Relaxed structures: amorphous SiO2/HfO2 with an oxide layer of 75% Zr and 25% V

Each slab has the added oxide between SiO2 below and HfO2 above. Learned potentials melted, quenched and relaxed it. DFT then relaxed only its middle, for up to 12 steps.

A slab (Hf24O113Si24V2Zr6), relaxed in r2SCAN:
169
Lattice="10.5 0 0 0 10.5 0 0 0 29" pbc="T T F"
O 3.003 5.303 5.029
O 2.218 7.992 5.063
O 0.328 6.162 5.263
O 0.389 10.054 5.3
O 3.007 0.001 5.592
O 3.948 2.685 5.583
Si 1.937 6.441 5.567
O 8.006 0.011 5.721
O 5.602 4.932 5.809
O 9.13 8.247 5.789
Si 1.809 9.397 5.825
Si 4.059 4.326 5.875
O 8.254 5.712 6.027
Si 9.542 6.713 6.141
Si 9.46 9.825 6.083
Si 3.913 1.186 6.302
O 5.473 0.71 6.458
Si 6.841 5.403 6.807
Si 6.946 0.243 6.964
O 2.064 6.485 7.193
O 3.537 4.511 7.356
O 1.465 8.93 7.388
O 6.519 6.773 7.63
O 9.767 10.467 7.574
O 3.166 1.264 7.747
O 10.076 6.903 7.667
O 6.835 9.361 7.834
O 7.665 1.368 7.915
O 7.048 4.171 7.862
Si 1.074 7.456 8.028
Si 9.141 1.09 8.59
Si 6.793 7.977 8.689
O 10.055 2.446 8.825
Si 3.425 4.248 8.897
O 2.057 3.436 9.24
Si 3.167 0.694 9.349
O 4.851 3.565 9.262
Si 6.427 3.914 9.363
O 3.671 9.64 9.546
O 1.175 7.348 9.61
O 8.111 7.82 9.62
O 3.345 5.65 9.669
O 5.573 7.962 9.72
Si 0.508 3.369 9.764
O 10.473 4.905 9.911
O 8.951 0.298 9.956
O 1.655 0.697 9.968
O 7.223 2.711 10.11
O 3.957 1.593 10.438
O 6.449 5.159 10.445
Si 0.488 6.279 10.637
Si 4.448 8.67 10.609
O 0.532 2.661 11.232
Si 3.178 5.933 11.249
Si 8.441 7.796 11.208
O 9.871 7.104 11.408
O 3.694 7.455 11.415
Si 9.077 0.142 11.54
Si 1.223 1.183 11.468
Si 7.397 2.628 11.735
O 1.622 5.912 11.715
O 5.068 9.525 11.824
O 0.134 0.098 11.946
O 8.385 9.242 11.918
O 3.741 4.63 12.038
Si 6.976 5.328 11.997
O 7.476 6.859 12.086
O 8.368 1.437 12.187
Zr 4.032 2.649 12.155
O 8.023 4.078 12.157
O 5.956 2.455 12.414
O 2.326 1.436 12.627
O 6.033 5.286 13.306
Si 5.027 9.512 13.454
O 6.202 0.039 13.864
O 9.993 4.949 13.862
O 3.559 10.007 13.94
O 5.371 8.085 14.151
O 9.903 0.764 14.307
O 3.804 2.776 14.276
O 7.846 2.68 14.836
Zr 9.773 3.228 14.791
O 10.008 8.431 14.767
Zr 6.048 6.438 14.904
Zr 2.805 1.031 14.954
O 1.335 2.815 15.122
Hf 9.979 6.345 15.234
Zr 6.648 1.229 15.332
Hf 2.79 4.299 15.256
V 9.939 10.036 15.391
O 7.972 6.327 15.573
O 4.477 5.473 15.677
O 1.382 5.688 15.718
O 1.14 0.027 15.896
O 4.625 0.825 15.941
O 8.207 10.486 15.936
O 9.482 4.438 16.355
O 2.993 4.04 17.182
O 6.23 6.731 17.446
O 6.591 1.488 17.507
O 6.402 4.214 17.486
O 10.019 6.655 17.46
O 9.912 9.472 17.488
O 2.762 1.449 17.563
Zr 8.046 5.402 17.625
O 2.962 6.662 17.733
O 2.904 9.475 17.656
O 6.345 9.493 17.65
O 9.801 1.5 17.783
Hf 4.596 0.106 17.89
Hf 4.646 5.387 17.859
Hf 1.309 5.467 17.9
Hf 8.117 0.038 18.014
Hf 1.181 0.164 17.986
O 0.061 3.827 18.537
Hf 2.948 2.779 19.119
Hf 6.431 2.789 19.055
O 8.263 3.746 19.083
Hf 6.345 8.005 19.091
Hf 9.923 7.995 19.069
V 9.739 2.583 19.178
O 4.699 3.878 19.249
Hf 2.904 8.075 19.154
O 2.025 4.425 19.409
O 8.149 6.547 19.395
O 4.646 9.128 19.42
O 8.172 9.065 19.382
O 1.103 9.215 19.4
O 4.707 1.37 19.494
O 1.074 6.738 19.531
O 8.1 1.343 19.63
O 1.093 1.552 19.583
O 4.728 6.6 19.565
O 2.915 2.535 21.237
O 6.412 2.536 21.234
O 9.913 2.538 21.234
O 2.915 7.783 21.221
O 6.418 7.787 21.22
O 9.922 7.783 21.218
O 2.916 0.008 21.425
O 6.415 0.01 21.428
O 9.918 0.01 21.422
O 2.918 5.254 21.42
O 6.416 5.257 21.413
O 9.917 5.256 21.418
Hf 1.167 1.124 21.716
Hf 4.666 1.125 21.721
Hf 8.167 1.125 21.718
Hf 1.168 6.371 21.701
Hf 4.667 6.372 21.699
Hf 8.167 6.374 21.699
Hf 2.917 3.789 22.819
Hf 6.416 3.792 22.814
Hf 9.915 3.79 22.816
Hf 2.916 9.032 22.808
Hf 6.417 9.034 22.81
Hf 9.918 9.033 22.806
O 1.162 2.49 23.191
O 4.668 2.494 23.194
O 8.164 2.495 23.19
O 1.167 4.933 23.234
O 4.668 4.938 23.235
O 8.164 4.939 23.233
O 1.166 7.735 23.176
O 4.67 7.74 23.172
O 8.169 7.741 23.172
O 1.167 10.177 23.238
O 4.663 10.181 23.243
O 8.17 10.181 23.238

A slab (Hf24O113Si24V2Zr6), relaxed in r2SCAN:
169
Lattice="10.5 0 0 0 10.5 0 0 0 29" pbc="T T F"
O 2.867 2.865 5.235
O 5.545 3.432 5.201
O 0.218 3.483 5.196
O 0.972 0.906 5.333
O 7.656 1.917 5.27
O 0.403 8.743 5.39
O 8.999 10.304 5.39
O 10.279 6.094 5.507
O 8.203 4.44 5.606
Si 1.363 2.436 5.723
Si 7.058 3.302 5.818
O 2.228 7.192 5.919
Si 0.024 10.211 5.911
Si 9.795 4.607 5.957
Si 7.805 0.562 6.135
Si 4.264 2.882 6.081
Si 0.621 7.326 6.13
O 6.435 10.212 6.131
O 4.045 9.175 6.38
O 4.459 1.349 6.609
Si 3.308 7.849 6.928
Si 5.028 10.358 6.913
O 4.31 6.599 7.218
O 1.403 2.57 7.345
O 4.238 3.925 7.338
O 6.815 3.069 7.389
O 0.079 10.281 7.549
O 10.083 4.404 7.568
O 8.265 0.832 7.68
O 2.075 5.135 7.75
O 0.199 7.421 7.715
Si 3.682 5.298 7.972
Si 1.043 3.939 8.145
O 2.537 8.238 8.317
O 5.268 10.115 8.492
Si 9.358 0.05 8.601
Si 6.604 3.142 9.045
Si 1.148 7.731 8.96
O 8.605 9.186 8.952
O 3.979 5.626 9.523
O 6.961 4.631 9.586
O 5.158 2.711 9.682
O 1.273 3.587 9.688
O 9.818 0.938 9.857
O 7.556 2.106 9.855
O 1.229 6.431 9.954
O 7.64 7.074 10.002
O 0.609 8.849 9.96
Si 5.16 9.726 10.064
O 4.445 8.263 10.257
Si 7.955 8.617 10.297
Si 8.87 1.933 10.735
Si 7.084 5.759 10.737
Si 4.31 6.702 10.699
O 6.655 9.499 10.665
O 4.452 0.463 10.849
O 9.516 3.428 10.849
Si 4.778 2.052 11.141
Si 0.586 3.53 11.124
O 5.651 6.157 11.388
Si 1.546 6.342 11.538
Si 0.16 8.84 11.523
O 9.047 8.79 11.47
O 3.11 6.591 11.794
O 3.603 2.881 11.925
O 1.113 4.821 12.012
O 8.023 5.418 11.989
O 1.015 10.124 12.035
O 0.975 2.309 12.1
O 8.815 1.259 12.22
O 6.022 2.114 12.176
O 0.667 7.466 12.309
Zr 0.122 0.718 13.335
Zr 2.38 3.21 13.483
Si 8.103 5.027 13.561
Zr 7.225 1.728 13.67
O 8.323 3.463 13.739
O 9.793 9.426 13.791
O 9.224 6.001 14.338
O 6.755 5.426 14.434
O 6.836 10.466 14.369
O 3.647 2.054 14.551
O 2.748 4.841 14.594
O 0.916 2.277 14.681
Zr 9.978 7.885 14.959
O 1.43 10.387 15.073
O 8.803 1.29 15.419
O 7.918 7.995 15.48
O 6.255 2.322 15.625
O 1.418 7.604 15.585
O 4.394 10.448 15.841
V 4.607 1.602 15.869
Zr 2.667 6.052 16.115
Hf 7.547 6.127 16.069
Hf 7.709 9.886 16.062
O 3.889 7.72 16.159
Hf 0.28 1.131 16.277
Zr 2.618 9.354 16.273
O 9.749 9.514 16.5
O 8.453 4.432 16.677
Hf 7.906 2.471 17.053
O 9.565 6.852 17.191
O 4.079 2.246 17.304
O 6.336 9.101 17.537
O 1.705 1.179 17.562
O 1.322 5.427 17.556
O 6.288 6.313 17.594
O 9.998 2.674 17.725
O 7.901 0.576 17.867
O 3.746 5.87 17.897
O 1.225 9.027 17.954
Hf 9.979 4.715 18.072
Hf 4.668 7.751 18.129
O 3.715 9.529 18.062
O 6.483 2.895 18.231
V 10.166 8.125 18.269
O 8.903 8.831 19.079
Hf 4.794 2.459 19.247
Hf 7.047 9.783 19.249
Hf 1.523 2.234 19.332
O 8.577 5.227 19.287
O 3.053 3.701 19.381
Hf 2.327 5.639 19.402
Hf 6.747 5.687 19.486
O 0.383 7.249 19.585
O 3.102 7.615 19.613
Hf 2.367 9.719 19.561
O 3.201 1.076 19.715
O 0.593 4.194 19.785
O 5.97 7.7 19.828
O 5.792 0.692 19.871
O 0.668 0.517 19.952
O 5.508 4.273 19.979
O 1.771 2.402 21.548
O 7.02 2.401 21.546
O 1.772 5.902 21.549
O 7.022 5.903 21.548
O 1.772 9.401 21.547
O 7.022 9.401 21.548
O 4.493 2.4 21.742
O 9.743 2.399 21.741
O 4.493 5.898 21.743
O 9.744 5.898 21.743
O 4.494 9.397 21.743
O 9.743 9.399 21.743
Hf 0.357 0.649 22.03
Hf 5.606 0.649 22.03
Hf 0.359 4.148 22.031
Hf 5.607 4.148 22.031
Hf 0.358 7.649 22.032
Hf 5.608 7.648 22.032
Hf 3.021 2.397 23.131
Hf 8.271 2.397 23.131
Hf 3.021 5.897 23.134
Hf 8.272 5.897 23.133
Hf 3.022 9.396 23.133
Hf 8.271 9.396 23.131
O 1.726 0.651 23.505
O 6.975 0.652 23.504
O 1.725 4.151 23.505
O 6.976 4.151 23.503
O 1.725 7.652 23.507
O 6.975 7.651 23.507
O 4.167 0.647 23.554
O 9.417 0.647 23.554
O 4.167 4.147 23.557
O 9.417 4.147 23.556
O 4.166 7.645 23.556
O 9.416 7.646 23.555

A slab (Hf24O113Si24V2Zr6), relaxed in r2SCAN:
169
Lattice="10.5 0 0 0 10.5 0 0 0 29" pbc="T T F"
O 1.528 5.65 5.084
O 10.086 7.745 5.183
O 4.692 8.739 5.224
O 2.846 0.21 5.332
O 2.357 2.89 5.285
O 7.409 8.107 5.271
O 0.362 1.265 5.359
O 3.949 4.829 5.708
O 2.122 8.178 5.703
Si 1.901 1.433 5.847
Si 2.369 4.428 5.838
Si 0.961 7.053 5.765
O 8.904 10.155 5.753
Si 8.849 8.543 5.904
Si 3.306 9.261 5.931
O 8.444 2.309 5.984
O 6.804 4.389 5.997
Si 5.981 8.136 6.035
Si 9.491 1.085 6.204
Si 5.364 5.053 6.478
O 5.612 6.641 6.518
Si 8.04 3.655 6.808
O 9.398 4.539 7.059
O 1.598 4.3 7.294
O 0.579 6.617 7.282
O 6.166 9.104 7.342
O 1.927 1.31 7.48
O 8.875 8.168 7.478
O 3.611 9.394 7.53
O 9.86 1.13 7.791
Si 0.256 5.11 7.797
O 5.057 4.369 7.909
O 7.438 3.297 8.285
Si 4.966 9.235 8.421
Si 0.757 1.27 8.596
Si 6.123 3.847 9.046
Si 8.63 8.194 9.095
O 5.225 0.105 9.166
O 0.123 5.243 9.402
O 4.61 8.01 9.434
O 7.556 7.055 9.503
O 1.351 2.482 9.551
O 0.632 0.074 9.675
O 2.024 7.094 9.693
O 5.405 2.635 9.775
O 10.016 7.788 9.808
O 8.055 9.558 9.798
O 6.611 4.852 10.191
Si 0.56 6.625 10.183
Si 5.221 1.167 10.35
Si 3.495 7.282 10.388
O 3.981 5.741 10.636
Si 2.33 2.226 10.819
Si 7.228 6.18 10.832
O 3.666 1.266 10.895
Si 0.247 0.188 11.257
O 6.477 0.704 11.284
Si 7.824 10.263 11.269
O 9.199 0.641 11.502
O 2.668 3.614 11.535
O 3.195 8.104 11.733
O 1.37 1.317 11.829
O 8.53 5.955 11.758
O 0.55 6.319 11.825
O 6.183 6.933 11.847
Si 3.786 4.773 11.914
O 0.552 9.28 11.891
O 5.136 3.996 12.333
O 7.674 9.167 12.476
Si 9.773 5.677 12.781
O 3.258 5.656 13.142
Zr 1.732 8.29 13.085
O 9.731 4.148 13.235
V 6.557 7.969 13.245
O 5.149 8.687 13.665
Zr 2.483 1.444 13.845
O 6.993 2.799 13.808
Si 5.481 3.317 13.789
O 2.821 9.931 13.919
O 4.36 2.147 13.977
O 9.883 6.604 14.115
O 0.521 1.536 14.191
O 2.144 3.673 14.433
O 0.33 9.154 14.499
O 7.016 7.059 14.589
Hf 8.764 3.013 14.671
O 5.216 4.537 14.886
O 2.021 7.152 14.884
Zr 3.335 5.489 15.132
Zr 3.906 8.903 15.49
Zr 0.106 0.293 15.743
O 8.925 1.271 15.653
O 4.537 6.991 15.731
Zr 0.097 7.545 15.738
O 7.94 4.346 15.932
V 1.573 3.277 15.974
O 2.163 1.628 16.056
O 10.373 3.606 16.096
O 5.418 9.735 16.285
Hf 6.296 5.869 16.368
O 2.088 9.276 16.502
O 9.571 9.062 16.694
O 2.41 4.499 16.787
O 0.139 6.262 17.422
O 4.92 4.955 17.489
O 7.891 6.103 17.624
Hf 9.239 4.55 17.671
O 7.476 0.427 18.042
O 0.462 0.552 17.954
O 5.928 7.506 17.997
Hf 5.97 9.481 18.186
O 3.995 10.123 18.414
Hf 2.033 9.396 18.471
Hf 9.223 9.794 18.547
O 8.005 3.382 18.673
O 2.449 7.557 18.721
O 0.175 3.575 18.764
O 2.738 2.741 19.166
Hf 4.15 4.508 19.218
O 0.193 8.599 19.254
O 7.753 8.663 19.292
O 5.378 2.777 19.392
Hf 0.812 6.589 19.375
Hf 7.319 1.822 19.509
Hf 0.739 1.93 19.509
Hf 7.344 6.71 19.458
Hf 4.024 1.273 19.611
O 9.262 5.846 19.84
O 2.171 0.346 20.049
O 5.842 0.272 20.026
O 9.297 0.843 19.962
O 2.351 5.343 20
O 5.756 5.523 20.036
O 0.539 1.629 21.657
O 4.04 1.628 21.659
O 7.542 1.63 21.658
O 0.542 6.877 21.657
O 4.041 6.878 21.654
O 7.54 6.88 21.656
O 0.545 4.352 21.853
O 4.043 4.351 21.854
O 7.543 4.353 21.852
O 0.547 9.603 21.855
O 4.043 9.601 21.854
O 7.543 9.603 21.853
Hf 2.296 0.216 22.144
Hf 5.793 0.217 22.143
Hf 9.295 0.216 22.141
Hf 2.293 5.466 22.141
Hf 5.793 5.467 22.14
Hf 9.294 5.466 22.139
Hf 0.543 2.88 23.242
Hf 4.043 2.881 23.243
Hf 7.543 2.881 23.242
Hf 0.544 8.13 23.241
Hf 4.043 8.129 23.241
Hf 7.542 8.131 23.241
O 2.291 1.588 23.613
O 5.793 1.588 23.613
O 9.293 1.584 23.614
O 2.295 6.838 23.611
O 5.791 6.837 23.611
O 9.292 6.835 23.611
O 2.293 4.029 23.671
O 5.794 4.029 23.668
O 9.293 4.026 23.664
O 2.294 9.278 23.673
O 5.793 9.278 23.669
O 9.294 9.275 23.664

A slab (Hf24O113Si24V2Zr6), relaxed in r2SCAN:
169
Lattice="10.5 0 0 0 10.5 0 0 0 29" pbc="T T F"
O 2.196 9.582 5.013
O 3.457 1.497 5.152
O 4.907 9.695 5.172
O 2.229 6.995 5.298
O 3.56 4.339 5.396
O 10.252 8.343 5.529
Si 3.481 10.419 5.583
Si 1.383 8.343 5.732
O 7.583 8.795 5.783
Si 3.714 2.834 6.082
Si 2.72 5.62 6.062
Si 6.082 9.27 6.248
O 10.402 2.577 6.293
O 9.355 0.16 6.368
O 1.267 4.969 6.383
Si 9.071 9.065 6.439
O 5.261 2.635 6.603
O 6.335 0.138 7.064
Si 9.438 1.567 7.149
Si 0.986 3.529 7.057
O 5.471 8.047 7.112
O 2.467 2.821 7.179
O 3.37 10.364 7.224
O 7.912 2.169 7.302
O 3.667 6.087 7.309
O 1.453 8.596 7.338
Si 6.341 1.71 7.419
O 9.073 8.654 8.028
Si 4.519 7.212 8.121
Si 2.511 9.425 8.242
O 0.241 3.894 8.43
O 10.253 1.353 8.543
O 9.43 6.233 8.769
O 3.45 8.221 8.832
O 5.816 1.611 8.956
O 5.292 6.442 9.308
Si 8.932 7.701 9.289
O 1.916 10.462 9.278
Si 9.838 4.779 9.436
Si 0.809 1.056 9.744
O 8.429 4.077 9.847
O 7.39 7.834 9.754
O 1.5 2.433 10.232
Si 5.941 1.916 10.511
Si 6.268 6.966 10.497
O 9.782 8.225 10.534
O 5.967 3.534 10.613
O 0.225 4.782 10.798
O 0.103 0.233 10.947
Si 7.346 4.25 11.049
O 7.376 1.359 11.145
Si 1.433 3.718 11.27
O 2.671 4.774 11.282
O 7.02 5.798 11.306
O 1.659 8.422 11.366
Si 0.234 9.179 11.424
O 4.773 1.354 11.495
O 5.351 7.769 11.549
Zr 2.45 6.681 11.968
O 7.808 3.538 12.432
Si 7.722 1.924 12.652
O 1.146 2.999 12.68
O 10.207 9.297 12.952
Si 4.899 0.87 13.057
Si 5.094 8.203 13.114
O 4.76 9.769 13.057
O 6.441 1.336 13.527
O 1.423 6.308 13.475
O 3.75 7.33 13.467
O 8.886 1.523 13.669
O 6.255 7.88 14.142
O 3.921 1.481 14.162
Zr 0.199 2.584 14.361
O 9.883 4.303 14.372
O 9.09 7.337 14.413
V 9.752 8.838 14.568
Hf 2.614 6.336 15.132
O 0.214 0.59 15.209
O 4.099 5.071 15.245
O 7.372 5.487 15.376
O 8.326 9.573 15.362
Zr 7.549 1.113 15.726
O 0.55 8.709 15.662
Zr 7.313 7.638 15.817
O 5.974 2.674 15.935
O 1.681 2.896 15.863
O 5.771 0.058 15.98
Hf 4.353 1.303 16.134
Zr 9.245 5.037 16.061
O 9.011 2.636 16.177
Hf 5.723 4.707 16.247
O 1.098 5.399 16.213
O 2.898 7.657 16.485
O 2.565 0.155 16.557
V 0.905 10.449 16.591
O 9.018 6.97 16.887
Si 1.652 4.044 16.999
O 5.854 6.799 16.965
O 7.937 0.731 17.67
O 0.336 1.069 17.813
O 2.988 4.413 17.798
O 8.389 4.509 17.839
O 0.427 3.781 18.092
O 0.548 9.175 18.149
O 4.473 1.77 18.195
O 5.534 4.114 18.175
Hf 9.182 2.425 18.258
Zr 2.373 8.008 18.342
O 7.49 8.6 18.307
O 4.128 9.226 18.375
Hf 9.482 7.695 18.689
Hf 5.586 7.74 18.798
O 0.841 6.679 18.905
Si 5.721 2.474 19.051
O 7.332 2.7 19.06
O 3.706 6.761 19.193
Hf 3.986 4.845 19.57
Hf 7.504 4.752 19.683
Hf 7.602 10.315 19.653
Hf 0.613 0.05 19.815
Hf 3.956 0.092 19.833
Hf 0.401 4.946 19.848
O 6.034 6.104 19.811
O 9.021 6.165 19.831
O 5.861 0.994 19.923
O 9.299 1.016 19.864
O 2.263 1.111 19.852
O 9.35 3.672 20.234
O 9.274 9.029 20.226
O 2.226 9.078 20.225
O 2.217 4.143 20.304
O 5.856 9.047 20.31
O 5.432 3.499 20.359
O 0.499 4.944 21.927
O 3.998 4.943 21.929
O 7.5 4.945 21.928
O 0.498 10.193 21.91
O 3.995 10.192 21.909
O 7.497 10.192 21.911
O 0.5 2.421 22.118
O 4.003 2.419 22.118
O 7.502 2.421 22.119
O 0.499 7.666 22.11
O 4 7.667 22.112
O 7.499 7.666 22.111
Hf 2.252 3.535 22.414
Hf 5.751 3.535 22.415
Hf 9.25 3.537 22.414
Hf 2.25 8.784 22.394
Hf 5.75 8.783 22.394
Hf 9.25 8.782 22.394
Hf 0.501 0.946 23.497
Hf 4.001 0.945 23.497
Hf 7.502 0.946 23.498
Hf 0.499 6.202 23.507
Hf 3.999 6.204 23.508
Hf 7.499 6.203 23.508
O 2.251 2.096 23.934
O 5.753 2.096 23.936
O 9.251 2.095 23.936
O 2.248 4.911 23.883
O 5.749 4.911 23.882
O 9.248 4.911 23.883
O 2.248 7.353 23.927
O 5.749 7.353 23.929
O 9.249 7.352 23.929
O 2.251 10.158 23.862
O 5.748 10.158 23.861
O 9.253 10.156 23.862

A slab (Hf24O113Si24V2Zr6), relaxed in r2SCAN:
169
Lattice="10.5 0 0 0 10.5 0 0 0 30" pbc="T T F"
O 2.8 1.732 5.486
O 3.78 4.45 5.579
O 2.109 9.531 5.719
O 5.702 6.305 5.834
O 2.849 6.98 5.911
Si 4.111 5.93 6.23
Si 3.501 2.99 6.269
O 8.087 7.658 6.305
Si 2.239 0.499 6.417
O 0.204 7.961 6.617
Si 1.842 8.138 6.56
O 8.111 5.045 6.707
Si 7.133 6.383 6.707
O 0.777 1.049 6.844
O 4.866 2.257 6.759
O 9.102 10.183 6.822
O 8.94 2.442 7.132
Si 9.228 8.556 7.074
Si 9.775 1.052 7.431
O 2.535 3.349 7.533
O 3.264 0.193 7.698
Si 8.142 3.76 7.732
O 4.159 5.885 7.854
O 6.579 3.515 8.01
O 2.259 8.384 8.129
Si 5.511 2.351 8.233
O 6.653 6.576 8.249
O 4.837 8.443 8.263
Si 3.508 9.333 8.592
Si 5.133 6.892 8.697
O 8.918 8.432 8.665
O 6.283 1.079 8.879
O 9.939 0.973 9.051
Si 2.794 3.078 9.102
O 8.663 4.085 9.243
O 4.367 2.756 9.302
O 1.796 1.983 9.675
O 2.661 4.478 9.948
Si 8.103 8.806 10.041
O 3.828 9.65 10.136
O 4.617 6.439 10.191
Si 0.375 1.496 10.265
O 6.468 8.528 10.302
Si 6.939 0.966 10.376
O 8.146 10.391 10.352
Si 8.679 3.47 10.747
O 7.464 2.386 10.867
Si 3.579 5.396 10.925
O 10.101 2.712 10.979
Si 5.2 9.386 11.011
O 9.005 8.026 11.122
O 0.717 0.33 11.312
O 5.807 0.352 11.36
O 4.452 4.435 11.944
O 8.5 4.521 11.931
O 2.58 6.188 11.924
O 4.65 8.667 12.315
Si 9.789 7.914 12.502
O 10.309 6.407 12.736
O 0.711 8.71 12.747
Si 0.895 10.376 12.858
O 2.328 0.174 13.5
V 4.318 3.982 13.643
O 8.784 8.51 13.626
Zr 1.801 6.523 13.68
O 10.205 0.486 13.756
Zr 9.232 4.763 13.76
O 4.037 2.344 13.893
Si 4.543 8.424 13.896
O 0.005 3.332 14.098
O 5.689 7.322 14.177
O 3.085 7.849 14.308
O 5.658 4.332 14.499
O 3.02 4.882 14.539
O 7.991 3.218 14.684
O 7.836 5.853 14.832
O 4.849 9.773 14.752
Zr 9.474 1.899 15.039
Hf 3.368 0.767 15.081
O 0.291 6.017 15.084
Si 8.766 9.215 15.074
O 8.067 0.156 15.331
Si 6.75 6.928 15.308
O 7.504 8.333 15.759
O 10.172 9.095 15.844
O 2.44 2.319 16.1
Zr 7.026 4.149 16.325
O 1.991 10.293 16.357
O 6.036 6.17 16.53
O 4.95 0.989 16.576
O 9.3 4.445 16.608
Zr 6.275 9.994 16.58
Hf 3.185 4.228 16.689
V 10.326 5.735 16.77
O 10.213 1.688 16.891
Si 0.877 9.238 16.928
O 5.126 3.597 17.018
O 1.475 5.082 17.168
O 9.209 7.011 17.196
O 7.586 2.514 17.341
O 1.399 7.796 17.375
O 5.384 8.57 17.433
Hf 1.653 1.515 17.859
O 3.705 5.715 17.99
O 7.408 0.051 18.313
Hf 4.747 2.037 18.349
O 0.37 10.136 18.258
O 3.007 3.027 18.399
O 7.175 5.272 18.492
Hf 5.382 6.73 18.526
Hf 8.901 1.666 18.558
O 3.344 0.493 18.675
O 10.451 5.723 18.824
Hf 2.098 6.59 18.962
Zr 8.609 6.737 19.114
O 0.444 2.455 19.208
O 6.846 7.826 19.434
O 3.852 7.749 19.454
O 5.843 2.598 19.836
O 8.671 3.167 19.826
O 1.581 8.245 20.095
O 9.094 8.386 20.143
Hf 7.239 9.622 20.137
Hf 0.021 4.203 20.201
Hf 6.88 4.197 20.241
Hf 3.448 9.584 20.167
Hf 0.187 9.606 20.259
O 8.9 0.422 20.483
O 5.528 5.647 20.506
O 5.349 10.314 20.533
O 1.71 5.375 20.562
O 1.81 0.267 20.72
O 8.802 5.469 20.715
O 0.089 4.314 22.305
O 3.589 4.314 22.301
O 7.089 4.312 22.303
O 0.088 9.564 22.301
O 3.59 9.562 22.302
O 7.089 9.563 22.303
O 0.089 1.591 22.499
O 3.59 1.589 22.498
O 7.09 1.59 22.5
O 0.091 6.842 22.496
O 3.59 6.84 22.5
O 7.091 6.84 22.499
Hf 1.838 0.478 22.784
Hf 5.34 0.477 22.786
Hf 8.838 0.479 22.786
Hf 1.839 5.728 22.787
Hf 5.339 5.728 22.787
Hf 8.84 5.727 22.787
Hf 0.09 3.063 23.887
Hf 3.59 3.063 23.885
Hf 7.089 3.065 23.887
Hf 0.09 8.313 23.885
Hf 3.59 8.314 23.887
Hf 7.091 8.312 23.886
O 1.839 1.917 24.31
O 5.339 1.917 24.311
O 8.84 1.919 24.312
O 1.843 4.358 24.259
O 5.335 4.358 24.26
O 8.836 4.359 24.261
O 1.838 7.167 24.311
O 5.34 7.167 24.311
O 8.842 7.167 24.312
O 1.838 9.608 24.257
O 5.339 9.608 24.26
O 8.838 9.608 24.259
